Relaxed surfaces of In2CdS4 (Imma)

Miller indices refer to the conventional cell with roughly a = 7.8 Å, b = 7.7 Å, c = 10.9 Å. A slab's termination, or an adsorbate's site, needn't be the most stable one. Unless it was free, the lattice is the bulk crystal's, which may come from another functional.

A (101) slab (4 Cd, 8 In and 16 S atoms), relaxed in r2SCAN with the first 11 atoms held:
28
Lattice="7.7165 0 0 3.7849 6.7245 0 0 0 26.0608" pbc="T T F"
S 7.68 0.11 11.815
S 5.829 3.277 11.815
S 9.466 3.279 11.82
S 7.538 6.663 11.788
In 3.821 4.49 12.603
Cd 7.613 2.195 13.457
In 7.473 6.625 14.311
S 1.68 1.113 15.099
S 5.759 1.112 15.095
S 7.545 4.28 15.099
S 3.755 4.451 15.126
Cd 7.499 6.64 7.335
S 3.735 2.031 8.686
S 9.353 5.621 8.686
S 5.709 5.594 8.756
S 7.717 2.256 8.941
In 3.635 4.381 9.355
In 1.821 1.097 10.319
Cd 5.755 1.109 10.261
In 7.6 4.411 10.319
In 5.672 3.298 16.724
Cd 9.526 3.314 16.732
In 11.407 6.688 16.724
S 7.559 2.163 18.004
In 7.62 6.711 17.962
S 5.535 5.492 18.136
S 3.786 2.372 18.215
S 9.675 5.498 18.215

A (110) slab (8 Cd, 16 In and 32 S atoms), relaxed in r2SCAN with the first 26 atoms held:
56
Lattice="7.7165 0 0 -0.0343 15.4329 0 0 0 25.3034" pbc="T T F"
S 3.719 4.027 11.211
S 3.708 7.664 11.207
S 3.702 11.743 11.211
S 3.691 15.38 11.207
In 1.819 5.884 11.286
Cd 5.677 5.884 11.286
In 1.802 13.601 11.286
Cd 5.66 13.601 11.286
S 7.653 0.025 11.362
S 7.646 4.105 11.365
S 7.636 7.742 11.362
S 7.629 11.821 11.365
In 3.654 1.955 12.652
In 3.637 9.672 12.652
S 1.715 5.95 13.942
S 5.794 5.952 13.938
S 1.698 13.666 13.942
S 5.777 13.669 13.938
In 7.587 0.129 14.017
Cd 7.578 3.988 14.017
In 7.57 7.846 14.017
Cd 7.561 11.704 14.017
S 1.646 2.023 14.096
S 5.725 2.025 14.093
S 1.629 9.739 14.096
S 5.708 9.742 14.093
S 2.087 2.109 8.183
S 5.803 2.262 8.249
S 2.204 9.689 8.158
S 6.223 10.282 8.248
S 5.096 13.628 8.275
S 5.418 5.927 8.494
In 7.247 12.493 8.517
Cd 3.525 7.524 8.562
S 1.733 13.44 8.599
In 3.712 4.099 8.674
S 1.717 5.757 8.73
In 3.699 11.563 8.719
Cd 4.037 0.621 8.786
In 0.078 2.235 9.709
In 0.305 9.613 9.878
In 3.806 6.031 15.464
In 3.62 14.095 15.456
In 5.509 2.264 16.585
S 7.496 7.713 16.597
Cd 1.747 9.26 16.649
In 5.757 9.516 16.601
S 7.454 0.039 16.681
Cd 1.915 2.387 16.666
S 7.505 3.647 16.814
In 6.423 13.312 16.87
S 3.782 4.138 17.029
S 7.634 11.193 17.019
S 4.222 12.26 17.032
S 3.703 0.544 17.099
S 3.835 8.051 17.165
